Relaxed point defects in ZnAsCaSr2GaO4 (P4/nmm)

Each is one defect in a periodic cell, named by the atoms that it adds and removes. Nearby atoms may have rearranged, and its site needn't be the most stable one. Unless it was free, the lattice is the bulk crystal's, which may come from another functional.

Sr in place of one O atom (As10Ca10Ga10O39Sr21Zn10, charge +4), loosely relaxed in r2SCAN:
100
Lattice="7.6882 -3.8441 0 3.8441 7.6882 0 0 0 20.947" pbc="T T T"
As 4.81 4.804 1.403
As 8.6 1.059 1.524
As 8.701 4.701 1.52
As 0.956 0.951 1.56
As 4.813 0.963 1.559
Ca 2.882 3.445 2.715
Ca 6.737 6.162 2.703
Ca 6.73 -0.965 2.862
Ca 6.737 2.743 3.102
Ca 10.557 3.021 3.097
Sr 2.887 0.959 3.738
O 6.506 -2.633 4.508
O 6.954 0.702 4.509
O 6.627 4.678 4.472
O 2.988 4.935 4.477
O 4.378 -0.741 4.603
O 4.607 2.575 4.583
O 1.396 2.657 4.607
O 5.01 7.026 4.582
O 8.648 2.883 4.686
Ga 4.811 4.827 4.941
Ga 8.774 0.94 4.984
Ga 8.527 4.828 4.982
Ga 5.246 0.869 5.141
Ga 0.526 1.047 5.14
Sr 2.836 -0.995 6.831
Sr 10.501 2.833 6.836
Sr 2.944 2.924 6.821
Sr 6.794 2.938 6.83
O 4.809 4.812 6.801
O 8.559 4.886 6.85
O 4.949 0.936 6.943
O 8.743 0.879 6.852
O 0.824 0.977 6.94
Sr 6.732 -0.964 6.987
O 2.856 -0.954 9.225
O 10.544 2.849 9.214
O 2.913 2.873 9.216
O 6.759 2.917 9.208
O 6.731 -0.964 9.29
Sr 0.98 0.948 9.41
Sr 4.795 0.977 9.417
Sr 8.663 0.958 9.398
Sr 4.805 4.801 9.388
Sr 8.64 4.806 9.395
Sr 2.89 -0.97 11.802
Sr 6.727 -0.961 11.805
O 0.964 0.95 11.811
O 4.804 0.968 11.815
O 8.657 0.964 11.8
Sr 2.887 2.892 11.797
Sr 6.73 2.879 11.795
Sr 10.568 2.878 11.8
O 4.81 4.806 11.788
O 8.644 4.795 11.798
O 2.883 -0.967 14.155
O 6.73 -0.964 14.162
O 2.886 2.883 14.154
O 6.73 2.883 14.155
O 10.571 2.879 14.156
Sr 0.961 0.959 14.357
Sr 4.809 0.957 14.357
Sr 8.652 0.958 14.355
Sr 4.806 4.802 14.353
Sr 8.651 4.804 14.354
Ga 2.884 -0.963 16.029
Ga 6.729 -0.964 16.034
Ga 2.887 2.88 16.028
Ga 6.73 2.881 16.031
Ga 10.572 2.88 16.032
O 6.729 -2.885 16.385
O 4.807 -0.964 16.387
O 8.652 -0.964 16.386
O 2.885 0.958 16.375
O 6.729 0.957 16.385
O 4.806 2.88 16.384
O 8.651 2.88 16.387
O 2.885 4.802 16.382
O 6.729 4.803 16.382
O 4.808 6.725 16.383
Ca 0.969 0.962 17.74
Ca 4.801 0.954 17.74
Ca 8.652 0.953 17.739
Ca 4.806 4.802 17.742
Ca 8.65 4.807 17.74
As 6.73 -0.964 19.333
As 2.913 -0.95 19.308
As 2.856 2.867 19.309
As 6.712 2.862 19.264
As 10.59 2.898 19.264
Zn 6.755 -2.896 20.833
Zn 6.704 0.967 20.833
Zn 4.797 2.847 20.805
Zn 8.651 2.878 20.76
Zn 2.842 4.831 20.782
Zn 6.771 4.773 20.777
Zn 4.816 6.758 20.803
Zn 4.809 -0.983 20.888
Zn 8.648 -0.944 20.891
Zn 2.885 0.958 20.879

Sr in place of one O atom (As10Ca10Ga10O39Sr21Zn10, charge -4), loosely relaxed in r2SCAN:
100
Lattice="7.6882 -3.8441 0 3.8441 7.6882 0 0 0 20.947" pbc="T T T"
Zn 3.009 0.935 0.01
Zn 4.757 7.135 0.1
Zn 8.64 -1.41 0.213
As 5.135 0.941 1.244
As 8.583 0.903 1.282
As 8.772 4.69 1.308
As 4.711 4.922 1.288
As 1.665 0.899 2.146
Ca 2.682 3.413 3.029
Ca 6.701 6.127 2.97
Ca 6.932 -1.163 3.115
Ca 6.786 2.826 3.184
Ca 10.812 2.971 3.189
O 4.676 3.187 3.969
O 4.861 -1.351 4.051
Sr 4.336 0.915 4.105
O 8.774 2.935 4.322
O 8.596 -0.676 4.645
O 5.03 6.559 4.568
O 6.967 -2.942 4.667
O 2.878 4.991 4.673
O 6.785 4.598 4.788
O 6.664 1.209 4.903
Ga 8.77 4.722 4.922
Ga 1.319 0.951 4.989
Ga 4.804 4.724 4.975
Ga 8.607 1.156 5.059
Sr 2.778 -1.171 6.701
Sr 6.872 -1.118 6.668
Ga 4.914 1.02 6.729
Sr 10.72 2.938 6.664
Sr 2.702 3.104 6.748
O 8.82 4.764 6.82
O 8.922 1.273 6.913
Sr 6.911 3.028 6.88
O 4.753 4.813 6.879
O 0.96 0.91 6.977
O 6.382 0.912 7.902
Sr 8.368 0.946 9.225
O 2.871 -0.955 9.28
Sr 0.927 0.877 9.349
O 2.795 2.905 9.303
O 10.624 2.89 9.289
Sr 4.707 4.769 9.292
Sr 8.717 4.866 9.291
Sr 4.541 0.961 9.441
O 6.798 3.318 9.412
O 6.865 -1.311 9.453
Sr 2.75 -1.041 11.743
Sr 2.703 2.934 11.745
Sr 6.664 2.918 11.75
Sr 10.465 2.869 11.722
Sr 6.645 -0.994 11.786
O 4.773 0.95 11.831
O 8.545 0.98 11.813
O 4.681 4.805 11.823
O 0.954 0.929 11.886
O 8.605 4.828 11.859
O 2.739 -0.987 14.098
O 2.786 2.884 14.11
O 6.569 2.915 14.122
O 10.476 2.859 14.128
O 6.634 -0.961 14.165
Sr 4.704 0.953 14.334
Sr 4.672 4.802 14.341
Sr 0.836 0.948 14.366
Sr 8.516 0.967 14.357
Sr 8.559 4.804 14.359
Ga 2.749 -0.969 15.988
Ga 2.767 2.871 16.004
Ga 6.591 2.894 16.023
Ga 10.453 2.874 16.049
Ga 6.603 -0.962 16.087
O 4.647 -0.968 16.223
O 8.513 2.879 16.224
O 6.608 -2.897 16.273
O 8.554 -0.961 16.278
O 2.754 0.953 16.279
O 6.596 0.98 16.259
O 4.671 2.88 16.323
O 2.767 4.786 16.285
O 6.589 4.808 16.313
O 4.697 6.719 16.308
Ca 4.644 0.95 17.747
Ca 8.533 0.953 17.716
Ca 8.522 4.806 17.73
Ca 0.858 0.954 17.806
Ca 4.678 4.801 17.772
As 6.584 -0.954 18.896
As 10.444 2.849 19.011
As 6.619 2.916 19.096
As 2.735 -0.925 19.252
As 2.714 2.811 19.256
Zn 6.785 -2.847 20.502
Zn 6.842 0.85 20.497
Zn 4.82 -1.022 20.702
Zn 4.756 2.907 20.744
Zn 8.595 2.865 20.65
Zn 2.817 4.833 20.664
Zn 6.694 4.811 20.771

Sr in place of one O atom (As10Ca10Ga10O39Sr21Zn10, charge +3, atomic moments summing to 0.5 μB), loosely relaxed in r2SCAN:
100
Lattice="7.6882 -3.8441 0 3.8441 7.6882 0 0 0 20.947" pbc="T T T"
As 4.809 4.805 1.388
As 0.924 0.955 1.515
As 4.846 0.96 1.514
As 8.591 1.054 1.511
As 8.711 4.708 1.509
Ca 2.891 3.507 2.783
Ca 6.726 6.101 2.777
Ca 6.731 -0.963 2.97
Ca 6.731 2.729 3.139
Ca 10.568 3.035 3.139
Sr 2.885 0.959 3.639
O 6.65 4.648 4.516
O 2.965 4.961 4.518
O 6.578 -2.686 4.558
O 9.018 -1.128 4.56
O 4.44 -0.796 4.559
O 6.881 0.761 4.556
O 4.595 2.641 4.555
O 5.019 6.964 4.555
O 8.65 2.882 4.697
Ga 4.809 4.813 4.945
Ga 8.738 0.936 4.988
Ga 8.564 4.828 4.988
Ga 5.138 0.897 5.19
Ga 0.633 1.022 5.193
Sr 2.827 -0.986 6.784
Sr 10.491 2.825 6.833
Sr 2.947 2.912 6.783
Sr 6.809 2.938 6.831
O 4.81 4.807 6.81
O 8.725 0.866 6.859
O 8.575 4.897 6.859
Sr 6.727 -0.962 6.971
O 0.681 0.934 7.011
O 5.085 0.985 7.008
O 2.863 -0.94 9.219
O 10.526 2.832 9.231
O 2.905 2.853 9.222
O 6.772 2.936 9.235
O 6.734 -0.961 9.315
Sr 0.987 0.941 9.417
Sr 4.783 0.969 9.414
Sr 8.672 0.957 9.376
Sr 4.801 4.808 9.354
Sr 8.637 4.812 9.378
Sr 2.881 -0.963 11.784
Sr 6.724 -0.962 11.81
O 0.956 0.954 11.833
O 4.812 0.969 11.83
O 8.659 0.951 11.805
Sr 2.892 2.886 11.789
Sr 6.738 2.881 11.788
Sr 10.566 2.875 11.781
O 4.812 4.801 11.79
O 8.64 4.806 11.808
O 2.883 -0.968 14.147
O 2.887 2.886 14.149
O 10.574 2.876 14.15
O 6.729 -0.963 14.162
O 6.728 2.886 14.152
Sr 0.962 0.957 14.358
Sr 4.809 0.96 14.356
Sr 8.65 0.96 14.354
Sr 4.806 4.803 14.354
Sr 8.653 4.802 14.356
Ga 2.884 -0.962 16.025
Ga 6.73 -0.964 16.036
Ga 2.887 2.88 16.026
Ga 6.73 2.883 16.031
Ga 10.573 2.879 16.029
O 6.73 -2.886 16.374
O 4.806 -0.964 16.373
O 8.653 -0.963 16.373
O 2.886 0.959 16.364
O 6.729 0.959 16.374
O 4.806 2.88 16.377
O 8.651 2.881 16.37
O 2.886 4.801 16.371
O 6.728 4.805 16.372
O 4.809 6.725 16.376
Ca 0.969 0.963 17.744
Ca 4.802 0.954 17.745
Ca 8.652 0.955 17.742
Ca 4.807 4.803 17.748
Ca 8.651 4.807 17.742
As 6.725 2.869 19.242
As 10.578 2.891 19.241
As 6.733 -0.965 19.291
As 2.911 -0.949 19.294
As 2.861 2.866 19.296
Zn 6.746 -2.892 20.802
Zn 6.713 0.964 20.802
Zn 4.806 2.852 20.791
Zn 8.651 2.88 20.773
Zn 2.838 4.829 20.78
Zn 6.776 4.777 20.778
Zn 4.81 6.754 20.789
Zn 4.817 -0.989 20.875
Zn 8.645 -0.939 20.879
Zn 2.886 0.958 20.88

Sr in place of one O atom (As10Ca10Ga10O39Sr21Zn10, charge -3, atomic moments summing to 0.5 μB), relaxed in r2SCAN:
100
Lattice="7.6882 -3.8441 0 3.8441 7.6882 0 0 0 20.947" pbc="T T T"
Zn 2.983 0.925 0.01
Zn 4.74 7.066 0.082
Zn 8.621 -1.378 0.208
As 5.137 0.917 1.223
As 8.557 0.919 1.316
As 8.762 4.68 1.331
As 4.707 4.86 1.343
As 1.615 0.879 2.122
Ca 6.694 6.111 2.945
Ca 6.877 -1.221 3.031
Ca 2.617 3.412 3.065
Ca 6.711 2.825 3.218
Ca 10.767 2.943 3.178
Sr 4.233 0.9 3.972
O 4.842 -1.309 4.138
O 4.595 3.138 4.112
O 8.712 2.918 4.357
O 8.483 -0.625 4.621
O 5.022 6.578 4.588
O 6.929 -2.964 4.661
O 2.854 5 4.71
O 6.765 4.607 4.775
Ga 1.285 0.947 4.942
Ga 8.759 4.722 4.918
Ga 4.792 4.747 4.978
Ga 8.562 1.168 5.101
O 6.552 1.274 5.078
Ga 5.062 1.057 6.546
Sr 6.904 -1.172 6.66
Sr 2.799 -1.119 6.674
Sr 10.725 2.929 6.681
Sr 2.734 3.098 6.7
O 8.811 4.817 6.825
O 8.918 1.251 6.941
Sr 6.954 3.109 6.918
O 4.792 4.784 6.886
O 0.974 0.911 6.954
O 6.325 0.912 7.881
O 2.931 -0.938 9.231
Sr 8.344 0.927 9.239
Sr 0.946 0.882 9.343
O 2.864 2.901 9.258
O 10.663 2.905 9.276
Sr 4.716 4.792 9.307
Sr 8.741 4.873 9.324
O 6.904 -1.296 9.419
Sr 4.544 0.988 9.417
O 6.82 3.309 9.397
Sr 2.775 -1.021 11.746
Sr 2.718 2.938 11.743
Sr 10.475 2.863 11.729
Sr 6.657 -0.985 11.782
O 4.787 0.947 11.808
O 8.566 0.974 11.797
Sr 6.67 2.917 11.751
O 4.706 4.814 11.811
O 8.625 4.832 11.848
O 0.98 0.938 11.863
O 2.748 -0.986 14.09
O 2.803 2.887 14.098
O 6.588 2.913 14.119
O 10.488 2.862 14.124
O 6.644 -0.963 14.161
Sr 4.716 0.951 14.332
Sr 4.687 4.804 14.34
Sr 0.851 0.952 14.361
Sr 8.527 0.968 14.359
Sr 8.571 4.804 14.361
Ga 2.759 -0.969 15.98
Ga 2.779 2.872 15.99
Ga 6.604 2.895 16.02
Ga 10.467 2.872 16.04
Ga 6.613 -0.961 16.087
O 4.655 -0.968 16.222
O 8.53 2.877 16.241
O 6.621 -2.901 16.278
O 8.567 -0.959 16.274
O 2.763 0.953 16.279
O 6.607 0.983 16.259
O 4.68 2.88 16.322
O 2.779 4.788 16.29
O 6.601 4.807 16.311
O 4.707 6.718 16.313
Ca 4.651 0.951 17.742
Ca 8.547 0.952 17.715
Ca 8.535 4.802 17.729
Ca 0.868 0.954 17.798
Ca 4.686 4.798 17.769
As 6.591 -0.96 18.888
As 10.467 2.838 19.066
As 6.631 2.924 19.111
As 2.732 -0.941 19.269
As 2.712 2.811 19.278
Zn 6.793 -2.834 20.524
Zn 6.847 0.846 20.479
Zn 4.819 -1.044 20.681
Zn 4.756 2.892 20.74
Zn 8.595 2.861 20.666
Zn 2.805 4.811 20.713
Zn 6.684 4.801 20.795

Sr in place of one As atom (As9Ca10Ga10O40Sr21Zn10, charge +1), loosely relaxed in r2SCAN:
100
Lattice="7.6882 -3.8441 0 3.8441 7.6882 0 0 0 20.947" pbc="T T T"
Zn 6.832 -2.778 0.025
Zn 8.538 -1.075 0.017
Zn 8.62 2.898 0.003
Zn 4.735 2.962 0.039
Zn 2.829 4.866 0.017
As 8.574 0.903 1.617
As 4.496 0.993 1.584
As 8.684 4.811 1.577
As 4.801 5.12 1.605
Sr 1.298 0.623 2.194
Ca 6.638 -0.875 3.139
Ca 10.366 2.75 3.23
Ca 6.711 2.886 3.177
Ca 3.033 3.105 3.227
Ca 3.158 -1.222 3.319
O 6.781 -2.931 4.444
O 2.879 0.961 4.443
O 4.865 6.75 4.45
O 8.659 -0.996 4.462
O 6.694 0.967 4.602
O 4.872 -0.993 4.748
O 8.619 2.841 4.676
O 4.821 2.935 4.659
O 2.881 4.832 4.717
O 6.797 4.757 4.739
Ga 4.778 0.983 4.942
Ga 8.609 0.907 4.966
Ga 0.974 0.961 5.027
Ga 8.744 4.751 5.01
Ga 4.844 4.864 4.974
Sr 2.93 -0.973 6.73
Sr 6.711 -0.948 6.708
Sr 10.578 2.834 6.732
Sr 2.91 2.911 6.707
Sr 6.727 2.877 6.658
O 8.611 0.871 6.848
O 4.743 0.988 6.831
O 0.985 0.95 6.865
O 8.785 4.757 6.881
O 4.832 4.894 6.857
O 2.908 -0.97 9.198
O 6.73 -0.957 9.193
O 2.898 2.885 9.193
O 6.735 2.88 9.177
O 10.579 2.862 9.205
Sr 8.648 0.946 9.283
Sr 0.969 0.963 9.295
Sr 4.809 0.97 9.277
Sr 4.821 4.803 9.29
Sr 8.665 4.794 9.298
Sr 2.885 -0.958 11.741
Sr 6.736 -0.963 11.728
Sr 2.883 2.882 11.738
Sr 6.727 2.88 11.719
Sr 10.584 2.875 11.737
O 0.965 0.957 11.757
O 4.802 0.956 11.756
O 8.656 0.961 11.757
O 4.809 4.801 11.765
O 8.657 4.806 11.772
O 6.761 -0.952 14.107
O 2.856 -0.949 14.133
O 2.874 2.879 14.123
O 6.727 2.861 14.094
O 10.571 2.878 14.123
Sr 0.964 0.955 14.327
Sr 4.792 0.956 14.322
Sr 8.655 0.956 14.318
Sr 4.807 4.809 14.325
Sr 8.65 4.81 14.324
Ga 2.882 -0.965 16.038
Ga 6.732 -0.951 15.995
Ga 2.876 2.885 16.013
Ga 6.724 2.876 15.976
Ga 10.567 2.878 16.015
O 6.735 -2.88 16.328
O 4.818 -0.955 16.266
O 6.727 0.974 16.339
O 4.802 2.882 16.339
O 8.644 2.877 16.344
O 2.876 4.801 16.343
O 6.722 4.781 16.292
O 8.642 -0.955 16.365
O 2.868 0.971 16.355
O 4.794 6.725 16.362
Ca 8.673 4.794 17.728
Ca 0.944 0.971 17.769
Ca 4.799 0.972 17.751
Ca 8.631 0.963 17.772
Ca 4.796 4.799 17.751
As 2.981 -1.071 19.08
As 6.668 -0.893 19.281
As 10.485 2.914 19.335
As 6.672 2.899 19.417
As 2.85 2.963 19.365
Zn 2.751 0.878 20.591
Zn 4.867 6.869 20.591
Zn 4.754 -0.954 20.848
Zn 6.639 0.958 20.94
Zn 6.699 4.871 20.899

Sr in place of one As atom (As9Ca10Ga10O40Sr21Zn10, charge +2, atomic moments summing to 0.5 μB), relaxed in r2SCAN:
100
Lattice="7.6882 -3.8441 0 3.8441 7.6882 0 0 0 20.947" pbc="T T T"
Zn 6.657 0.955 -0.002
Zn 8.645 2.86 0.008
Zn 4.755 2.962 0.017
Zn 2.858 4.846 0.013
Zn 6.76 4.847 0
As 8.592 0.83 1.61
As 4.49 1.002 1.576
As 8.837 4.787 1.584
As 4.833 5.111 1.607
Sr 1.187 0.68 2.228
Ca 6.617 -0.845 3.194
Ca 6.719 2.878 3.19
Ca 3.035 3.093 3.246
Ca 3.153 -1.208 3.296
Ca 10.371 2.715 3.261
O 6.787 -2.93 4.442
O 2.859 0.962 4.416
O 4.857 6.759 4.437
O 8.648 -1.003 4.461
O 6.684 0.974 4.615
O 4.825 2.932 4.648
O 4.857 -0.984 4.738
O 8.616 2.834 4.669
O 2.882 4.819 4.731
O 6.792 4.757 4.699
Ga 8.604 0.901 4.986
Ga 4.76 0.99 4.963
Ga 8.738 4.751 5.006
Ga 4.849 4.866 4.983
Ga 0.973 0.963 5.059
Sr 2.93 -0.981 6.749
Sr 6.696 -0.944 6.74
Sr 2.907 2.92 6.735
Sr 6.728 2.88 6.672
O 4.722 0.992 6.839
Sr 10.565 2.835 6.754
O 0.982 0.95 6.882
O 8.605 0.867 6.856
O 8.77 4.76 6.872
O 4.841 4.895 6.857
O 2.9 -0.971 9.196
O 6.718 -0.953 9.194
O 2.896 2.891 9.189
O 6.727 2.881 9.173
O 10.569 2.862 9.201
Sr 0.961 0.964 9.311
Sr 4.802 0.968 9.297
Sr 8.639 0.951 9.301
Sr 4.818 4.808 9.306
Sr 8.659 4.795 9.307
Sr 2.89 -0.963 11.735
Sr 6.719 -0.961 11.729
Sr 2.881 2.891 11.729
Sr 6.723 2.882 11.725
Sr 10.573 2.877 11.734
O 0.962 0.961 11.763
O 4.796 0.963 11.763
O 8.645 0.961 11.764
O 4.805 4.808 11.769
O 8.651 4.802 11.769
O 6.737 -0.955 14.113
O 2.862 -0.948 14.126
O 2.874 2.877 14.118
O 6.721 2.88 14.1
O 10.57 2.888 14.121
Sr 0.956 0.961 14.309
Sr 4.795 0.961 14.308
Sr 8.645 0.961 14.306
Sr 4.804 4.812 14.31
Sr 8.646 4.811 14.307
Ga 2.879 -0.959 16.015
Ga 6.722 -0.951 15.993
Ga 2.876 2.888 15.999
Ga 6.721 2.885 15.975
Ga 10.565 2.883 16.003
O 6.726 -2.879 16.344
O 4.805 -0.953 16.309
O 6.72 0.975 16.342
O 4.801 2.888 16.345
O 8.639 2.883 16.345
O 2.875 4.806 16.332
O 6.721 4.796 16.326
O 8.64 -0.956 16.358
O 2.87 0.971 16.364
O 4.797 6.733 16.366
Ca 0.946 0.973 17.738
Ca 4.798 0.979 17.733
Ca 8.63 0.963 17.738
Ca 4.8 4.807 17.73
Ca 8.658 4.797 17.721
As 2.974 -1.052 19.177
As 6.671 -0.887 19.274
As 10.486 2.863 19.291
As 2.887 2.975 19.324
As 6.695 2.899 19.43
Zn 2.773 0.925 20.598
Zn 4.838 6.844 20.594
Zn 6.848 -2.833 20.794
Zn 8.59 -1.08 20.856
Zn 4.794 -0.956 20.889

Sr in place of one Ga atom (As10Ca10Ga9O40Sr21Zn10, charge -1), loosely relaxed in r2SCAN:
100
Lattice="7.6882 -3.8441 0 3.8441 7.6882 0 0 0 20.947" pbc="T T T"
As 0.961 0.957 1.527
As 4.834 0.972 1.504
As 8.636 0.98 1.497
As 4.823 4.775 1.502
As 8.626 4.783 1.5
Ca 2.979 -1.032 3.117
Ca 6.638 -0.898 3.122
Ca 10.507 2.786 3.123
Ca 2.952 2.977 3.123
Ca 6.729 2.88 3.174
O 6.459 -2.924 4.294
O 8.612 -0.691 4.312
O 3.161 0.994 4.281
O 4.849 6.452 4.306
O 6.668 0.999 4.633
O 8.611 2.821 4.636
O 4.845 2.941 4.642
O 6.791 4.761 4.631
Sr 0.967 0.958 4.742
O 4.808 -0.964 4.789
O 2.885 4.805 4.785
Ga 4.84 0.976 4.978
Ga 8.634 0.995 4.984
Ga 4.825 4.768 4.983
Ga 8.618 4.785 4.977
Sr 6.73 2.881 6.648
Sr 2.915 -0.972 6.695
Sr 6.704 -0.958 6.691
Sr 2.888 2.91 6.693
Sr 10.57 2.856 6.693
O 8.583 0.906 6.892
O 4.744 1.028 6.887
O 8.71 4.734 6.887
O 4.877 4.861 6.891
O 0.964 0.963 7.041
O 10.549 2.84 9.25
O 2.91 2.925 9.249
O 6.728 2.882 9.244
O 2.929 -0.985 9.252
O 6.686 -0.939 9.25
Sr 0.964 0.959 9.337
Sr 4.808 0.966 9.285
Sr 8.641 0.958 9.29
Sr 4.818 4.808 9.289
Sr 8.652 4.796 9.284
Sr 2.894 -0.968 11.756
Sr 6.721 -0.957 11.757
O 0.964 0.962 11.843
O 4.801 0.968 11.807
O 8.643 0.957 11.81
Sr 2.887 2.889 11.754
Sr 6.731 2.881 11.751
Sr 10.571 2.874 11.755
O 4.814 4.807 11.809
O 8.657 4.794 11.806
O 2.891 -0.965 14.143
O 6.723 -0.96 14.144
O 2.889 2.887 14.142
O 6.729 2.882 14.145
O 10.569 2.875 14.143
Sr 0.963 0.959 14.364
Sr 4.807 0.959 14.363
Sr 8.649 0.958 14.364
Sr 4.81 4.806 14.364
Sr 8.653 4.802 14.362
Ga 2.886 -0.963 16.04
Ga 6.728 -0.963 16.042
Ga 2.885 2.882 16.039
Ga 6.729 2.881 16.046
Ga 10.573 2.88 16.04
O 6.728 -2.885 16.34
O 8.651 -0.963 16.346
O 2.886 0.959 16.34
O 6.73 0.957 16.343
O 4.805 2.881 16.348
O 8.653 2.881 16.349
O 2.885 4.803 16.348
O 6.729 4.805 16.343
O 4.807 6.725 16.346
O 4.807 -0.963 16.353
Ca 0.964 0.959 17.798
Ca 4.805 0.957 17.8
Ca 8.654 0.957 17.801
Ca 4.806 4.804 17.801
Ca 8.652 4.804 17.801
As 6.728 2.877 19.217
As 2.88 -0.952 19.265
As 6.735 -0.976 19.259
As 2.876 2.871 19.265
As 10.585 2.887 19.263
Zn 6.719 0.962 20.84
Zn 4.817 2.885 20.847
Zn 8.641 2.869 20.843
Zn 6.736 4.79 20.842
Zn 6.731 -2.888 20.895
Zn 4.807 -0.967 20.876
Zn 8.647 -0.966 20.894
Zn 2.885 0.961 20.903
Zn 2.887 4.8 20.871
Zn 4.811 6.724 20.899

Ca in place of one O atom (As10Ca11Ga10O39Sr20Zn10, charge +2), relaxed in r2SCAN:
100
Lattice="7.6882 -3.8441 0 3.8441 7.6882 0 0 0 20.947" pbc="T T T"
Zn 4.82 2.881 0.001
Zn 8.678 2.894 0.003
Zn 6.754 4.817 0.006
As 0.95 0.95 1.589
As 4.818 0.953 1.611
As 8.672 0.954 1.612
As 4.833 4.808 1.611
As 8.703 4.816 1.619
Ca 6.748 -0.96 3.029
Ca 6.775 2.919 3.037
Ca 10.637 2.868 3.021
Ca 2.875 -0.924 3.117
Ca 2.843 2.809 3.072
O 6.739 1.018 4.477
O 4.834 2.894 4.5
O 8.736 2.904 4.527
O 2.903 4.737 4.482
O 4.88 -0.974 4.591
O 8.594 -1.006 4.558
O 2.892 0.949 4.602
O 6.785 4.821 4.567
O 4.775 6.732 4.59
Ga 8.665 0.942 4.702
Ga 4.787 0.991 4.789
Ga 4.875 4.792 4.772
Ga 8.675 4.796 4.98
O 6.715 -2.891 5.258
Ga 0.991 0.963 5.342
Sr 10.575 2.478 6.332
Sr 6.749 -0.555 6.352
Sr 2.959 -1.018 6.543
Sr 3.014 2.903 6.493
Sr 6.712 2.912 6.521
O 4.842 1.02 6.739
O 8.665 0.965 6.681
O 4.817 4.75 6.728
O 8.434 4.783 6.951
Ca 6.646 -2.899 7.813
O 6.835 -1.063 9.019
O 10.566 2.949 9.025
O 2.852 -0.93 9.195
Sr 4.885 0.986 9.201
Sr 8.634 0.954 9.171
O 6.674 2.803 9.181
O 2.943 2.909 9.152
Sr 4.67 4.84 9.199
Sr 1.386 1.032 9.422
Sr 8.093 4.76 9.422
Sr 6.727 -1.003 11.712
O 4.824 0.932 11.717
O 8.675 0.971 11.678
Sr 10.543 2.942 11.716
O 4.817 4.814 11.704
Sr 2.877 -0.943 11.82
O 1 0.971 11.762
Sr 6.658 2.774 11.779
Sr 2.939 2.993 11.771
O 8.656 4.814 11.767
O 6.742 -0.957 14.115
O 2.911 2.886 14.136
O 6.724 2.879 14.14
O 10.584 2.885 14.114
O 2.888 -0.956 14.161
Sr 4.812 0.95 14.389
Sr 0.974 0.975 14.379
Sr 8.659 0.963 14.364
Sr 4.818 4.82 14.382
Sr 8.651 4.8 14.374
Ga 6.742 -0.958 16.027
Ga 2.9 2.884 16.039
Ga 6.736 2.885 16.04
Ga 10.581 2.885 16.026
Ga 2.894 -0.959 16.059
O 6.739 -2.881 16.346
O 2.895 4.807 16.346
O 4.821 -0.959 16.36
O 8.663 -0.959 16.353
O 2.897 0.964 16.372
O 6.741 0.962 16.352
O 4.818 2.884 16.378
O 8.661 2.884 16.351
O 6.738 4.805 16.368
O 4.813 6.729 16.368
Ca 0.97 0.964 17.809
Ca 4.823 0.962 17.817
Ca 8.663 0.963 17.804
Ca 4.815 4.806 17.815
Ca 8.667 4.805 17.807
As 2.906 -0.966 19.345
As 6.744 -0.945 19.331
As 10.581 2.866 19.332
As 2.899 2.883 19.353
As 6.749 2.888 19.366
Zn 6.745 -2.884 20.89
Zn 4.832 -0.962 20.94
Zn 8.66 -0.975 20.934
Zn 2.899 0.951 20.939
Zn 6.749 0.962 20.944
Zn 2.903 4.801 20.944
Zn 4.82 6.725 20.926

Ca in place of one O atom (As10Ca11Ga10O39Sr20Zn10, charge +4), relaxed in r2SCAN:
100
Lattice="7.6882 -3.8441 0 3.8441 7.6882 0 0 0 20.947" pbc="T T T"
As 4.806 4.803 1.446
As 1.007 0.963 1.621
As 4.76 0.959 1.622
As 8.611 1.051 1.561
As 8.687 4.716 1.563
Ca 2.894 3.389 2.742
Ca 6.711 6.219 2.744
Ca 6.727 -0.96 2.857
Ca 6.737 2.749 3.082
Ca 10.565 3.016 3.083
Ca 2.882 0.962 3.799
O 6.504 -2.61 4.521
O 6.95 0.69 4.521
O 6.62 4.66 4.481
O 2.99 4.948 4.48
O 4.3 -0.68 4.596
O 4.538 2.546 4.552
O 1.465 2.604 4.596
O 5.073 7.067 4.552
O 8.651 2.883 4.679
Ga 4.804 4.794 4.933
Ga 8.777 0.959 4.976
Ga 8.522 4.806 4.976
Ga 5.225 0.878 5.122
Ga 0.542 1.045 5.122
Sr 2.823 -1.005 6.815
O 8.746 0.872 6.842
Sr 10.505 2.836 6.842
Sr 2.938 2.923 6.818
Sr 6.798 2.928 6.843
O 4.804 4.801 6.791
O 8.553 4.894 6.841
O 0.798 0.965 6.936
O 4.969 0.96 6.936
Sr 6.727 -0.96 6.971
O 2.86 -0.947 9.222
O 10.538 2.849 9.217
O 2.907 2.869 9.224
O 6.758 2.92 9.216
O 6.729 -0.962 9.287
Sr 0.977 0.945 9.411
Sr 4.792 0.972 9.414
Sr 8.665 0.957 9.394
Sr 4.805 4.808 9.383
Sr 8.631 4.812 9.393
Sr 2.88 -0.967 11.805
Sr 6.725 -0.957 11.807
O 0.961 0.955 11.817
O 4.802 0.97 11.818
O 8.658 0.961 11.802
Sr 2.888 2.89 11.806
Sr 6.735 2.88 11.799
Sr 10.566 2.882 11.802
O 4.807 4.805 11.789
O 8.643 4.804 11.801
O 2.884 -0.964 14.162
O 6.728 -0.961 14.167
O 2.883 2.887 14.163
O 6.731 2.886 14.162
O 10.568 2.882 14.163
Sr 0.961 0.961 14.366
Sr 4.806 0.961 14.366
Sr 8.651 0.962 14.362
Sr 4.805 4.806 14.362
Sr 8.649 4.806 14.362
Ga 2.883 -0.961 16.037
Ga 6.728 -0.96 16.039
Ga 2.884 2.884 16.038
Ga 6.729 2.884 16.038
Ga 10.57 2.883 16.039
O 6.727 -2.882 16.398
O 4.806 -0.961 16.4
O 8.649 -0.96 16.4
O 2.884 0.961 16.388
O 6.728 0.961 16.398
O 4.805 2.884 16.393
O 8.649 2.884 16.404
O 2.882 4.806 16.396
O 6.728 4.806 16.396
O 4.806 6.728 16.394
Ca 0.966 0.965 17.755
Ca 4.801 0.958 17.755
Ca 8.649 0.958 17.758
Ca 4.805 4.805 17.758
Ca 8.65 4.809 17.758
As 2.907 -0.955 19.328
As 2.859 2.878 19.327
As 6.707 2.855 19.312
As 10.593 2.912 19.313
As 6.727 -0.961 19.384
Zn 8.65 2.884 20.807
Zn 2.849 4.833 20.811
Zn 6.762 4.778 20.811
Zn 6.76 -2.889 20.894
Zn 4.797 -0.973 20.927
Zn 8.658 -0.949 20.926
Zn 2.883 0.961 20.874
Zn 6.695 0.967 20.894
Zn 4.787 2.839 20.855
Zn 4.824 6.77 20.856
